Relaxed structures from a DFT study of F on O's site next to a vacancy of Si in SiO2 (P3221)

They can include metastable forms, forms that only their symmetry keeps from distorting, and reference structures, such as a clean host or a free molecule. Many lattices were held, and may come from another functional. Learned potentials proposed many of the starting structures, and made any amorphous part.

A supercell with the defect (1 F, 47 O and 23 Si atoms, charge -2, net moment 1 μB), relaxed in r2SCAN:
71
Lattice="0 -8.5203 -5.416 0 8.5203 -5.416 9.8384 0 -5.416" pbc="T T T"
O 8.238 0.686 -13.754
O 6.354 -1.223 -13.423
O 8.72 3.242 -13.339
Si 9.687 -4.266 -12.684
Si 7.249 -0.099 -12.723
Si 9.63 4.333 -12.572
O 6.285 1.019 -12.023
O 8.77 -3.189 -11.93
O 8.654 5.383 -11.847
O 3.318 -0.736 -11.525
O 8.192 -0.651 -11.501
O 5.683 3.489 -11.511
Si 3.801 -2.119 -10.873
Si 8.681 -2.02 -10.835
Si 6.13 2.096 -10.82
Si 8.642 6.51 -10.628
O 7.657 -6.014 -10.197
O 5.252 -1.887 -10.212
O 7.576 2.361 -10.138
O 2.739 2.79 -10.006
O 2.799 -2.577 -9.685
O 5.083 1.525 -9.745
O 0.296 1.859 -9.683
O 7.707 -2.51 -9.631
O 7.922 6.078 -9.29
Si 1.314 -2.272 -9.104
Si 8.681 -6.462 -9.024
Si 6.236 -2.302 -9.007
Si 8.634 1.934 -9.009
Si 3.833 2.236 -8.887
O 4.79 3.804 -8.78
O 3.092 0.69 -8.588
O 0.763 -3.643 -8.444
O 5.723 -3.671 -8.328
O 8.196 0.557 -8.289
O 3.778 -5.368 -7.88
O 1.361 -1.159 -7.938
O 6.276 -1.164 -7.861
O 8.763 3.08 -7.876
Si 2.285 0.052 -7.369
Si 4.767 -4.304 -7.181
Si 7.219 -0.057 -7.152
O 3.529 2.632 -7.233
Si 4.516 3.944 -7.207
O 1.284 1.068 -6.59
O 6.275 1.114 -6.571
O 3.822 5.289 -6.628
O 3.829 -3.163 -6.533
O 1.584 -7.331 -6.439
O 3.23 -0.608 -6.213
O 5.758 3.658 -6.172
O 0.84 -4.867 -6.137
O 0.722 3.6 -6.055
O 8.096 -0.66 -5.954
Si 3.722 -1.951 -5.477
Si 6.214 2.285 -5.46
Si 1.24 2.199 -5.447
Si 1.395 -6.156 -5.339
F 5.165 -1.651 -4.948
O 0.415 6.752 -4.929
O 0.29 -1.747 -4.757
O 2.634 2.463 -4.689
O 0.222 1.687 -4.293
O 5.17 1.859 -4.305
O 2.753 -2.353 -4.249
Si 1.299 -2.162 -3.573
Si 3.731 2.019 -3.609
O 3.327 0.617 -2.934
O 0.779 -3.502 -2.838
O 1.349 -0.994 -2.46
Si 2.393 0.018 -1.76

A supercell with the defect (1 F, 47 O and 23 Si atoms, charge -2, net moment 1 μB), relaxed in HSE06:
71
Lattice="0 -8.5203 -5.416 0 8.5203 -5.416 9.8384 0 -5.416" pbc="T T T"
O 8.253 0.712 -13.733
O 6.366 -1.196 -13.457
O 8.724 3.266 -13.35
Si 9.7 -4.272 -12.688
Si 7.266 -0.093 -12.726
Si 9.628 4.34 -12.559
O 6.298 1.002 -12.006
O 8.782 -3.215 -11.916
O 8.654 5.363 -11.804
O 3.322 -0.758 -11.538
O 8.195 -0.68 -11.52
O 5.674 3.469 -11.525
Si 3.801 -2.132 -10.875
Si 8.677 -2.038 -10.836
Si 6.123 2.089 -10.819
Si 8.641 6.515 -10.611
O 7.642 -6.015 -10.182
O 5.24 -1.891 -10.201
O 7.556 2.371 -10.126
O 2.726 2.791 -9.988
O 5.07 1.525 -9.752
O 2.791 -2.588 -9.699
O 0.282 1.872 -9.695
O 7.692 -2.517 -9.644
O 7.917 6.137 -9.269
Si 1.315 -2.269 -9.109
Si 8.679 -6.444 -9.022
Si 6.233 -2.299 -9.005
Si 8.627 1.94 -9.016
Si 3.831 2.236 -8.884
O 4.784 3.792 -8.78
O 3.099 0.693 -8.582
O 0.764 -3.632 -8.442
O 5.724 -3.658 -8.313
O 8.193 0.57 -8.29
O 3.779 -5.351 -7.901
O 1.38 -1.161 -7.946
O 6.289 -1.157 -7.87
O 8.777 3.083 -7.889
Si 2.298 0.045 -7.37
Si 4.766 -4.304 -7.183
Si 7.231 -0.059 -7.155
O 3.538 2.627 -7.231
Si 4.524 3.932 -7.209
O 1.296 1.051 -6.586
O 6.287 1.098 -6.556
O 3.844 5.277 -6.624
O 3.829 -3.175 -6.523
O 1.601 -7.344 -6.416
O 0.859 -4.883 -6.158
O 3.241 -0.622 -6.221
O 5.772 3.642 -6.19
O 0.727 3.581 -6.072
O 8.118 -0.672 -5.978
Si 3.713 -1.962 -5.475
Si 1.234 2.186 -5.454
Si 6.212 2.276 -5.461
Si 1.397 -6.16 -5.337
F 5.146 -1.667 -4.928
O 0.415 6.757 -4.923
O 0.272 -1.75 -4.744
O 2.616 2.447 -4.681
O 2.73 -2.355 -4.259
O 0.2 1.682 -4.318
O 5.155 1.863 -4.319
Si 1.288 -2.151 -3.569
Si 3.726 2.024 -3.612
O 3.341 0.632 -2.914
O 0.772 -3.473 -2.81
O 1.357 -0.97 -2.476
Si 2.403 0.019 -1.757

A supercell with the defect (1 F, 47 O and 23 Si atoms, charge -2, net moment 1 μB), relaxed in PBEsol:
71
Lattice="0 -8.5203 -5.416 0 8.5203 -5.416 9.8384 0 -5.416" pbc="T T T"
O 8.253 0.661 -13.769
O 6.384 -1.268 -13.431
O 8.693 3.232 -13.317
Si 9.668 -4.26 -12.684
Si 7.24 -0.111 -12.733
Si 9.618 4.334 -12.571
O 6.269 1.035 -12.062
O 8.735 -3.172 -11.948
O 8.641 5.405 -11.859
O 3.309 -0.708 -11.509
O 8.182 -0.616 -11.473
O 5.698 3.515 -11.489
Si 3.798 -2.109 -10.879
Si 8.675 -2.006 -10.834
Si 6.141 2.094 -10.83
Si 8.636 6.522 -10.623
O 7.675 -6.007 -10.213
O 5.261 -1.874 -10.228
O 7.605 2.358 -10.164
O 2.766 2.8 -10.036
O 2.803 -2.587 -9.682
O 5.102 1.501 -9.745
O 0.319 1.863 -9.659
O 7.719 -2.515 -9.612
O 7.911 6.052 -9.283
Si 1.312 -2.268 -9.101
Si 8.685 -6.468 -9.021
Si 6.232 -2.306 -9.007
Si 8.643 1.925 -9.01
Si 3.846 2.234 -8.894
O 4.813 3.786 -8.779
O 3.096 0.685 -8.604
O 0.751 -3.653 -8.458
O 5.712 -3.691 -8.348
O 8.199 0.534 -8.301
O 1.363 -1.166 -7.915
O 8.738 3.072 -7.862
O 3.769 -5.395 -7.846
O 6.254 -1.174 -7.843
Si 2.29 0.063 -7.365
Si 4.763 -4.306 -7.174
Si 7.207 -0.053 -7.153
O 3.501 2.633 -7.236
Si 4.504 3.944 -7.203
O 3.806 5.313 -6.656
O 1.269 1.078 -6.593
O 6.256 1.135 -6.595
O 1.551 -7.314 -6.464
O 3.815 -3.152 -6.546
O 3.243 -0.579 -6.194
O 0.828 -4.838 -6.121
O 5.738 3.681 -6.14
O 0.716 3.623 -6.034
O 8.078 -0.634 -5.928
Si 3.728 -1.941 -5.472
Si 6.214 2.291 -5.455
Si 1.252 2.213 -5.442
Si 1.398 -6.143 -5.343
F 5.182 -1.655 -4.939
O 0.415 6.78 -4.928
O 0.304 -1.741 -4.777
O 2.662 2.495 -4.701
O 0.256 1.685 -4.263
O 5.192 1.835 -4.28
O 2.766 -2.359 -4.233
Si 1.295 -2.172 -3.576
Si 3.737 2.009 -3.604
O 3.305 0.591 -2.963
O 0.774 -3.53 -2.859
O 1.319 -1.014 -2.439
Si 2.37 0.019 -1.765

A supercell with the defect (1 F, 47 O and 23 Si atoms, charge -2, net moment 1 μB), relaxed in RPBE:
71
Lattice="0 -8.5203 -5.416 0 8.5203 -5.416 9.8384 0 -5.416" pbc="T T T"
O 8.209 0.605 -13.817
O 6.333 -1.306 -13.326
O 8.699 3.172 -13.302
Si 9.659 -4.256 -12.664
Si 7.213 -0.113 -12.714
Si 9.623 4.307 -12.592
O 6.264 1.073 -12.073
O 8.717 -3.137 -11.976
O 8.643 5.414 -11.932
O 3.295 -0.658 -11.487
O 8.195 -0.575 -11.455
O 5.736 3.562 -11.483
Si 3.795 -2.076 -10.888
Si 8.679 -1.986 -10.837
Si 6.165 2.128 -10.826
Si 8.6 6.48 -10.647
O 7.697 -5.995 -10.231
O 5.263 -1.838 -10.234
O 7.641 2.376 -10.168
O 2.773 2.787 -10.052
O 2.795 -2.586 -9.698
O 5.134 1.516 -9.736
O 0.33 1.802 -9.656
O 7.726 -2.508 -9.61
O 7.803 5.902 -9.386
Si 1.307 -2.275 -9.089
Si 8.683 -6.51 -9.032
Si 6.229 -2.299 -9.014
Si 8.655 1.921 -8.993
Si 3.862 2.247 -8.896
O 4.842 3.832 -8.803
O 3.125 0.681 -8.586
O 0.769 -3.673 -8.439
O 5.706 -3.703 -8.382
O 8.203 0.517 -8.299
O 1.368 -1.169 -7.897
O 3.776 -5.415 -7.811
O 6.232 -1.177 -7.831
O 8.729 3.063 -7.831
Si 2.3 0.066 -7.351
Si 4.774 -4.297 -7.175
O 3.512 2.681 -7.249
Si 4.527 3.992 -7.227
Si 7.194 -0.053 -7.145
O 3.81 5.361 -6.686
O 3.821 -3.132 -6.56
O 1.269 1.091 -6.588
O 6.243 1.152 -6.608
O 1.518 -7.289 -6.514
O 3.255 -0.558 -6.162
O 0.799 -4.814 -6.065
O 5.756 3.719 -6.146
O 0.709 3.637 -6.011
O 8.054 -0.637 -5.906
Si 3.747 -1.935 -5.461
Si 6.221 2.315 -5.464
Si 1.258 2.222 -5.424
Si 1.39 -6.151 -5.344
F 5.206 -1.646 -4.923
O 0.365 6.778 -4.886
O 0.322 -1.741 -4.788
O 2.677 2.526 -4.696
O 5.21 1.846 -4.275
O 2.788 -2.376 -4.221
O 0.283 1.676 -4.229
Si 1.305 -2.196 -3.58
Si 3.747 2.01 -3.599
O 3.3 0.573 -2.99
O 0.789 -3.581 -2.894
O 1.311 -1.046 -2.423
Si 2.355 0.024 -1.779
